Relaxed structures from a DFT study of Ti(N(CH3)2)2Cp adsorbed on Si-terminated TiSi(210) (axes b < c < a)

They can include metastable forms and reference structures, such as a clean host or a free molecule. Learned potentials proposed many of the starting structures, and made any amorphous part.

A slab (C9H17N2Si64Ti65), relaxed in rev-vdW-DF2 with the first 72 atoms held:
157
Lattice="13.9654 0 0 -0.3216 13.9617 0 0 0 27.5" pbc="T T F"
Si 6.966 1.031 6
Si 13.211 1.752 6
Si 3.394 4.522 6
Si 9.639 5.242 6
Si -0.178 8.012 6
Si 6.067 8.733 6
Si 10.216 11.503 6
Si 2.496 12.223 6
Ti 4.547 0.161 6.142
Ti 8.825 2.804 6.142
Ti 0.975 3.652 6.142
Ti 5.253 6.295 6.142
Ti 11.369 7.142 6.142
Ti 1.682 9.785 6.142
Ti 7.797 10.633 6.142
Ti 12.075 13.275 6.142
Ti 1.365 0.478 6.636
Ti 5.644 3.121 6.636
Ti 11.759 3.969 6.636
Ti 2.072 6.612 6.636
Ti 8.187 7.459 6.636
Ti 12.466 10.102 6.636
Ti 4.616 10.95 6.636
Ti 8.894 13.593 6.636
Si 10.945 1.531 6.778
Si 3.225 2.251 6.778
Si 7.373 5.021 6.778
Si 13.618 5.742 6.778
Si 3.802 8.511 6.778
Si 10.047 9.232 6.778
Si 0.23 12.002 6.778
Si 6.475 12.723 6.778
Si 1.505 2.589 8.426
Si 7.75 3.309 8.426
Si 11.899 6.079 8.426
Si 4.179 6.8 8.426
Si 8.327 9.57 8.426
Si 0.607 10.29 8.426
Si 4.755 13.06 8.426
Si 11.001 13.781 8.426
Ti 6.936 0.871 8.568
Ti 13.052 1.719 8.568
Ti 3.365 4.362 8.568
Ti 9.48 5.209 8.568
Ti 13.758 7.852 8.568
Ti 5.908 8.7 8.568
Ti 10.186 11.343 8.568
Ti 2.336 12.19 8.568
Ti 3.755 1.188 9.062
Ti 9.87 2.036 9.062
Ti 0.183 4.679 9.062
Ti 6.298 5.526 9.062
Ti 10.577 8.169 9.062
Ti 2.727 9.017 9.062
Ti 7.005 11.66 9.062
Ti 13.12 12.507 9.062
Si 1.336 0.318 9.204
Si 5.484 3.088 9.204
Si 11.73 3.809 9.204
Si 1.913 6.579 9.204
Si 8.158 7.299 9.204
Si 12.306 10.069 9.204
Si 4.586 10.79 9.204
Si 8.735 13.559 9.204
Si 13.582 0.656 10.852
Si 5.862 1.377 10.852
Si 10.01 4.146 10.852
Si 2.29 4.867 10.852
Si 6.438 7.637 10.852
Si 12.683 8.357 10.852
Si 2.866 11.127 10.852
Si 9.112 11.848 10.852
Ti 1.481 2.424 11.034
Ti 11.872 5.911 11.034
Ti 4.001 6.779 11.046
Ti 8.298 9.395 11.03
Ti 0.439 10.254 11.01
Ti 4.726 12.892 11.033
Ti 10.833 13.746 11.04
Ti 7.59 3.268 11.055
Ti 7.983 0.103 11.506
Ti 12.268 2.747 11.488
Ti 4.403 3.594 11.509
Ti 8.68 6.225 11.512
Ti 0.831 7.094 11.508
Ti 5.103 9.721 11.51
Ti 11.236 10.581 11.506
Ti 1.553 13.22 11.496
Si 3.631 1.122 11.618
Si 0.06 4.616 11.619
Si 6.223 5.399 11.63
Si 10.45 8.089 11.61
Si 2.644 8.903 11.636
Si 6.871 11.586 11.612
Si 9.829 1.894 11.691
Si 13.094 12.361 11.676
Ti 13.56 0.544 13.34
Ti 12.527 8.338 13.346
Ti 5.736 1.375 13.352
Ti 9.975 4.041 13.354
Ti 2.156 4.877 13.356
Ti 6.414 7.506 13.356
Ti 2.85 11.022 13.356
Ti 8.949 11.83 13.382
Si 11.397 12.654 13.374
Si 8.203 2.182 13.544
Si 0.378 3.016 13.518
Si 4.606 5.691 13.539
Si 10.754 6.49 13.53
Si 1.002 9.226 13.5
Si 7.17 9.975 13.498
Si 3.631 13.489 13.513
Ti 9.289 8.661 13.706
Ti 5.757 12.181 13.746
Ti 2.526 1.734 13.752
Ti 6.85 4.306 13.771
Ti 12.92 5.238 13.751
Ti 3.266 7.813 13.773
Ti 10.486 0.765 14.036
Si 12.063 2.792 14.105
Si 11.104 10.379 14.127
Ti 13.581 11.366 14.065
Si 1.368 13.223 14.14
Si 4.38 3.413 14.19
Si 8.481 6.202 14.198
Si 0.798 6.934 14.181
Si 4.909 9.706 14.192
Si 7.583 13.872 14.166
H 13.174 0.255 15.942
Ti 11.177 12.242 16.026
N 11.065 0.443 16.064
H 12.829 9.387 16.136
H 8.512 10.585 16.082
N 13.291 11.488 16.218
H 9.072 1.032 16.541
H 12.627 1.824 16.53
H 0.575 9.771 16.451
C 12.403 0.74 16.574
C 13.5 10.082 16.656
H 10.308 2.298 16.75
C 9.246 10.988 16.778
H 0.329 13.308 16.771
C 10.103 1.219 16.87
H 10.741 9.331 16.977
H 1.243 11.829 17.076
C 0.229 12.268 17.094
C 10.42 10.333 17.247
H 8.399 12.989 17.212
C 9.177 12.254 17.391
H 12.531 0.412 17.626
H 13.344 9.972 17.745
H 10.177 0.987 17.948
H -0.127 12.249 18.144
C 11.054 11.198 18.175
C 10.298 12.387 18.255
H 11.957 10.99 18.74
H 10.532 13.24 18.886

A slab (C9H17N2Si64Ti65), relaxed in rev-vdW-DF2 with the first 72 atoms held:
157
Lattice="13.9654 0 0 -0.3216 13.9617 0 0 0 27.5" pbc="T T F"
Si 6.966 1.031 6
Si 13.211 1.752 6
Si 3.394 4.522 6
Si 9.639 5.242 6
Si -0.178 8.012 6
Si 6.067 8.733 6
Si 10.216 11.503 6
Si 2.496 12.223 6
Ti 4.547 0.161 6.142
Ti 8.825 2.804 6.142
Ti 0.975 3.652 6.142
Ti 5.253 6.295 6.142
Ti 11.369 7.142 6.142
Ti 1.682 9.785 6.142
Ti 7.797 10.633 6.142
Ti 12.075 13.275 6.142
Ti 1.365 0.478 6.636
Ti 5.644 3.121 6.636
Ti 11.759 3.969 6.636
Ti 2.072 6.612 6.636
Ti 8.187 7.459 6.636
Ti 12.466 10.102 6.636
Ti 4.616 10.95 6.636
Ti 8.894 13.593 6.636
Si 10.945 1.531 6.778
Si 3.225 2.251 6.778
Si 7.373 5.021 6.778
Si 13.618 5.742 6.778
Si 3.802 8.511 6.778
Si 10.047 9.232 6.778
Si 0.23 12.002 6.778
Si 6.475 12.723 6.778
Si 1.505 2.589 8.426
Si 7.75 3.309 8.426
Si 11.899 6.079 8.426
Si 4.179 6.8 8.426
Si 8.327 9.57 8.426
Si 0.607 10.29 8.426
Si 4.755 13.06 8.426
Si 11.001 13.781 8.426
Ti 6.936 0.871 8.568
Ti 13.052 1.719 8.568
Ti 3.365 4.362 8.568
Ti 9.48 5.209 8.568
Ti 13.758 7.852 8.568
Ti 5.908 8.7 8.568
Ti 10.186 11.343 8.568
Ti 2.336 12.19 8.568
Ti 3.755 1.188 9.062
Ti 9.87 2.036 9.062
Ti 0.183 4.679 9.062
Ti 6.298 5.526 9.062
Ti 10.577 8.169 9.062
Ti 2.727 9.017 9.062
Ti 7.005 11.66 9.062
Ti 13.12 12.507 9.062
Si 1.336 0.318 9.204
Si 5.484 3.088 9.204
Si 11.73 3.809 9.204
Si 1.913 6.579 9.204
Si 8.158 7.299 9.204
Si 12.306 10.069 9.204
Si 4.586 10.79 9.204
Si 8.735 13.559 9.204
Si 13.582 0.656 10.852
Si 5.862 1.377 10.852
Si 10.01 4.146 10.852
Si 2.29 4.867 10.852
Si 6.438 7.637 10.852
Si 12.683 8.357 10.852
Si 2.866 11.127 10.852
Si 9.112 11.848 10.852
Ti 1.48 2.42 11.036
Ti 11.872 5.911 11.034
Ti 4.003 6.776 11.042
Ti 8.306 9.397 11.023
Ti 0.436 10.257 11.038
Ti 4.727 12.888 11.039
Ti 10.824 13.754 11.028
Ti 7.59 3.267 11.054
Ti 7.983 0.115 11.486
Ti 12.267 2.748 11.472
Ti 4.402 3.589 11.509
Ti 8.681 6.226 11.513
Ti 0.831 7.086 11.505
Ti 5.106 9.729 11.505
Ti 11.233 10.581 11.464
Ti 1.542 13.218 11.51
Si 3.628 1.115 11.623
Si 0.06 4.612 11.617
Si 6.223 5.396 11.627
Si 10.449 8.089 11.623
Si 2.645 8.898 11.635
Si 6.889 11.597 11.627
Si 13.074 12.372 11.624
Si 9.828 1.897 11.695
Ti 13.544 0.53 13.344
Ti 5.726 1.374 13.347
Ti 6.405 7.494 13.349
Ti 12.569 8.298 13.332
Si 11.389 12.651 13.35
Ti 9.966 4.048 13.353
Ti 2.155 4.859 13.355
Si 7.14 9.956 13.428
Ti 2.85 11.01 13.361
Si 8.197 2.19 13.544
Si 0.369 3.006 13.517
Si 4.601 5.68 13.529
Si 10.754 6.492 13.537
Si 1.024 9.2 13.541
Si 3.617 13.482 13.53
Ti 8.969 11.764 13.607
Ti 12.918 5.228 13.748
Ti 9.301 8.684 13.75
Ti 2.519 1.728 13.758
Ti 6.847 4.313 13.776
Ti 3.272 7.801 13.771
Ti 13.63 11.329 13.847
Ti 5.739 12.17 13.753
Si 11.238 10.345 14.023
Ti 10.466 0.761 14.053
Si 12.044 2.786 14.067
Si 7.56 13.885 14.113
Si 4.375 3.407 14.191
Si 8.479 6.211 14.201
Si 0.81 6.908 14.189
Si 4.913 9.689 14.195
Si 1.347 13.214 14.184
H 9.77 9.287 15.755
H 7.949 9.461 15.922
N 9.039 11.304 15.901
Ti 10.986 12.234 15.892
H -0.061 10.771 16.01
N 10.968 0.473 16.129
H 13.083 0.842 16.101
C 8.936 9.872 16.213
H 8.888 0.739 16.574
H 12.086 2.231 16.576
C 13.038 11.145 16.588
H 7.036 11.467 16.601
H 7.939 12.99 16.607
C 12.182 1.133 16.66
H 11.756 9.319 16.738
C 8.033 11.919 16.787
C 9.873 0.967 16.995
H 9.938 2.067 17.083
C 11.956 10.34 17.052
H -0.268 13.189 17.149
H 9.046 9.663 17.295
C 12.984 12.381 17.276
H 12.337 0.903 17.729
H 8.275 11.749 17.857
H 9.936 0.544 18.017
C 11.23 11.093 18.001
C 11.853 12.36 18.131
H 10.354 10.762 18.552
H 11.532 13.154 18.8

A slab (C9H17N2Si64Ti65), relaxed in rev-vdW-DF2 with the first 72 atoms held:
157
Lattice="13.9654 0 0 -0.3216 13.9617 0 0 0 27.5" pbc="T T F"
Si 6.966 1.031 6
Si 13.211 1.752 6
Si 3.394 4.522 6
Si 9.639 5.242 6
Si -0.178 8.012 6
Si 6.067 8.733 6
Si 10.216 11.503 6
Si 2.496 12.223 6
Ti 4.547 0.161 6.142
Ti 8.825 2.804 6.142
Ti 0.975 3.652 6.142
Ti 5.253 6.295 6.142
Ti 11.369 7.142 6.142
Ti 1.682 9.785 6.142
Ti 7.797 10.633 6.142
Ti 12.075 13.275 6.142
Ti 1.365 0.478 6.636
Ti 5.644 3.121 6.636
Ti 11.759 3.969 6.636
Ti 2.072 6.612 6.636
Ti 8.187 7.459 6.636
Ti 12.466 10.102 6.636
Ti 4.616 10.95 6.636
Ti 8.894 13.593 6.636
Si 10.945 1.531 6.778
Si 3.225 2.251 6.778
Si 7.373 5.021 6.778
Si 13.618 5.742 6.778
Si 3.802 8.511 6.778
Si 10.047 9.232 6.778
Si 0.23 12.002 6.778
Si 6.475 12.723 6.778
Si 1.505 2.589 8.426
Si 7.75 3.309 8.426
Si 11.899 6.079 8.426
Si 4.179 6.8 8.426
Si 8.327 9.57 8.426
Si 0.607 10.29 8.426
Si 4.755 13.06 8.426
Si 11.001 13.781 8.426
Ti 6.936 0.871 8.568
Ti 13.052 1.719 8.568
Ti 3.365 4.362 8.568
Ti 9.48 5.209 8.568
Ti 13.758 7.852 8.568
Ti 5.908 8.7 8.568
Ti 10.186 11.343 8.568
Ti 2.336 12.19 8.568
Ti 3.755 1.188 9.062
Ti 9.87 2.036 9.062
Ti 0.183 4.679 9.062
Ti 6.298 5.526 9.062
Ti 10.577 8.169 9.062
Ti 2.727 9.017 9.062
Ti 7.005 11.66 9.062
Ti 13.12 12.507 9.062
Si 1.336 0.318 9.204
Si 5.484 3.088 9.204
Si 11.73 3.809 9.204
Si 1.913 6.579 9.204
Si 8.158 7.299 9.204
Si 12.306 10.069 9.204
Si 4.586 10.79 9.204
Si 8.735 13.559 9.204
Si 13.582 0.656 10.852
Si 5.862 1.377 10.852
Si 10.01 4.146 10.852
Si 2.29 4.867 10.852
Si 6.438 7.637 10.852
Si 12.683 8.357 10.852
Si 2.866 11.127 10.852
Si 9.112 11.848 10.852
Ti 1.478 2.418 11.039
Ti 7.586 3.281 11.032
Ti 11.873 5.908 11.041
Ti 4.005 6.774 11.038
Ti 8.312 9.398 11.024
Ti 0.433 10.266 11.04
Ti 4.725 12.886 11.04
Ti 10.822 13.742 11.037
Ti 7.987 0.115 11.483
Ti 12.264 2.744 11.496
Ti 4.401 3.586 11.511
Ti 8.683 6.229 11.513
Ti 0.833 7.081 11.508
Ti 5.109 9.728 11.503
Ti 11.231 10.573 11.473
Ti 1.536 13.21 11.512
Si 3.625 1.109 11.619
Si 0.06 4.606 11.624
Si 6.219 5.398 11.619
Si 10.454 8.09 11.631
Si 2.652 8.893 11.628
Si 6.875 11.604 11.635
Si 13.041 12.388 11.622
Si 9.828 1.9 11.682
Ti 5.7 1.4 13.328
Ti 6.412 7.491 13.344
Ti 12.582 8.306 13.339
Ti 13.579 0.533 13.352
Ti 9.992 4.045 13.355
Ti 2.158 4.854 13.355
Si 7.154 9.949 13.404
Ti 2.856 10.999 13.359
Si 8.163 2.256 13.453
Si 0.379 3.002 13.528
Si 4.6 5.684 13.524
Si 10.763 6.497 13.533
Si 1.046 9.174 13.535
Si 11.432 12.685 13.517
Si 3.638 13.47 13.523
Ti 8.981 11.778 13.55
Ti 13.696 11.304 13.749
Ti 2.531 1.721 13.764
Ti 6.84 4.34 13.771
Ti 12.922 5.217 13.763
Ti 3.283 7.802 13.769
Ti 9.336 8.719 13.777
Ti 5.777 12.174 13.828
Si 7.547 13.935 14.024
Ti 10.342 0.815 14.061
Si 12.072 2.734 14.142
Si 11.292 10.349 14.052
Si 4.372 3.419 14.202
Si 8.493 6.22 14.2
Si 0.822 6.894 14.192
Si 4.927 9.686 14.198
Si 1.364 13.199 14.194
H 7.739 9.623 15.834
N 9.096 11.256 15.943
H 9.498 9.159 15.982
H 5.126 12.72 16.01
N 10.056 0.855 16.218
Ti 8.311 13.086 16.206
H 8.41 2.222 16.276
C 8.701 9.897 16.284
H 11.202 11.56 16.296
H 10.016 2.986 16.389
H 12.004 0.003 16.526
C 9.418 2.105 16.692
C 5.978 12.868 16.692
H 6.409 1.144 16.799
C 10.219 11.645 16.796
H 11.883 1.734 16.879
C 11.345 0.773 16.95
H 10.145 12.717 17.103
C 6.749 0.178 17.167
H 6.471 10.797 17.334
H 8.626 9.752 17.379
C 6.619 11.865 17.458
H 10.234 11.072 17.737
H 9.356 2.116 17.796
H 11.179 0.561 18.028
C 7.352 13.906 18.214
C 7.484 12.5 18.381
H 8.186 0.702 18.799
H 8.13 12.002 19.102

A slab (C9H17N2Si64Ti65, net moment 0.6 μB), relaxed in rev-vdW-DF2 with the first 72 atoms held:
157
Lattice="13.9654 0 0 -0.3216 13.9617 0 0 0 27.5" pbc="T T F"
Si 6.966 1.031 6
Si 13.211 1.752 6
Si 3.394 4.522 6
Si 9.639 5.242 6
Si -0.178 8.012 6
Si 6.067 8.733 6
Si 10.216 11.503 6
Si 2.496 12.223 6
Ti 4.547 0.161 6.142
Ti 8.825 2.804 6.142
Ti 0.975 3.652 6.142
Ti 5.253 6.295 6.142
Ti 11.369 7.142 6.142
Ti 1.682 9.785 6.142
Ti 7.797 10.633 6.142
Ti 12.075 13.275 6.142
Ti 1.365 0.478 6.636
Ti 5.644 3.121 6.636
Ti 11.759 3.969 6.636
Ti 2.072 6.612 6.636
Ti 8.187 7.459 6.636
Ti 12.466 10.102 6.636
Ti 4.616 10.95 6.636
Ti 8.894 13.593 6.636
Si 10.945 1.531 6.778
Si 3.225 2.251 6.778
Si 7.373 5.021 6.778
Si 13.618 5.742 6.778
Si 3.802 8.511 6.778
Si 10.047 9.232 6.778
Si 0.23 12.002 6.778
Si 6.475 12.723 6.778
Si 1.505 2.589 8.426
Si 7.75 3.309 8.426
Si 11.899 6.079 8.426
Si 4.179 6.8 8.426
Si 8.327 9.57 8.426
Si 0.607 10.29 8.426
Si 4.755 13.06 8.426
Si 11.001 13.781 8.426
Ti 6.936 0.871 8.568
Ti 13.052 1.719 8.568
Ti 3.365 4.362 8.568
Ti 9.48 5.209 8.568
Ti 13.758 7.852 8.568
Ti 5.908 8.7 8.568
Ti 10.186 11.343 8.568
Ti 2.336 12.19 8.568
Ti 3.755 1.188 9.062
Ti 9.87 2.036 9.062
Ti 0.183 4.679 9.062
Ti 6.298 5.526 9.062
Ti 10.577 8.169 9.062
Ti 2.727 9.017 9.062
Ti 7.005 11.66 9.062
Ti 13.12 12.507 9.062
Si 1.336 0.318 9.204
Si 5.484 3.088 9.204
Si 11.73 3.809 9.204
Si 1.913 6.579 9.204
Si 8.158 7.299 9.204
Si 12.306 10.069 9.204
Si 4.586 10.79 9.204
Si 8.735 13.559 9.204
Si 13.582 0.656 10.852
Si 5.862 1.377 10.852
Si 10.01 4.146 10.852
Si 2.29 4.867 10.852
Si 6.438 7.637 10.852
Si 12.683 8.357 10.852
Si 2.866 11.127 10.852
Si 9.112 11.848 10.852
Ti 1.483 2.423 11.026
Ti 11.868 5.914 11.036
Ti 4.002 6.781 11.045
Ti 8.294 9.399 11.035
Ti 0.431 10.26 11.022
Ti 4.729 12.891 11.032
Ti 10.837 13.744 11.046
Ti 7.591 3.269 11.054
Ti 7.984 0.105 11.503
Ti 12.259 2.749 11.501
Ti 4.404 3.593 11.508
Ti 8.682 6.228 11.51
Ti 0.832 7.094 11.514
Ti 5.104 9.721 11.509
Ti 11.232 10.576 11.477
Ti 1.55 13.21 11.491
Si 3.631 1.117 11.614
Si 0.054 4.621 11.615
Si 6.224 5.401 11.629
Si 10.447 8.094 11.618
Si 2.643 8.905 11.636
Si 6.873 11.584 11.617
Si 9.829 1.892 11.698
Si 13.074 12.368 11.682
Ti 5.736 1.381 13.349
Ti 12.538 8.346 13.348
Ti 8.957 11.829 13.339
Ti 13.538 0.554 13.36
Ti 9.999 4.033 13.359
Ti 2.16 4.882 13.355
Ti 6.418 7.514 13.357
Ti 2.841 11.033 13.352
Si 8.204 2.195 13.545
Si 0.382 3.024 13.473
Si 4.611 5.695 13.54
Si 10.762 6.495 13.531
Si 1.006 9.217 13.523
Si 7.178 9.983 13.53
Si 11.407 12.657 13.467
Si 3.632 13.495 13.522
Ti 2.53 1.749 13.737
Ti 9.307 8.683 13.743
Ti 6.856 4.312 13.77
Ti 12.923 5.232 13.758
Ti 3.27 7.816 13.771
Ti 5.763 12.192 13.752
Ti 13.605 11.347 14.039
Ti 10.478 0.775 14.055
Si 12.088 2.775 14.145
Si 11.13 10.36 14.076
Si 1.35 13.251 14.111
Si 4.384 3.42 14.192
Si 8.491 6.204 14.19
Si 0.802 6.928 14.192
Si 4.906 9.713 14.188
Si 7.591 13.882 14.156
N 10.752 0.217 16.134
H 0.956 2.163 16.135
H 9.948 12.1 16.087
Ti 12.596 13.709 16.06
N 13.319 11.605 16.196
H 1.493 11.779 16.346
H 10.561 2.326 16.468
H 0.855 10.134 16.551
H 11.323 10.929 16.606
H 9.059 1.389 16.663
C 9.771 12.989 16.707
H 8.675 13.136 16.739
C 10.151 1.377 16.835
C 0.438 1.497 16.822
C 0.664 11.201 16.769
H 12.582 9.726 16.888
C 12.345 10.803 16.97
H 1.551 13.778 17.108
H 12.512 2.61 17.174
C 0.919 0.274 17.349
C 13.13 1.744 17.386
H 10.116 12.794 17.743
H 10.303 1.324 17.929
H 0.671 11.307 17.87
H 12.379 11.075 18.044
C 12.827 0.675 18.271
C 13.589 13.734 18.251
H 13.656 12.818 18.83
H 11.926 0.563 18.868
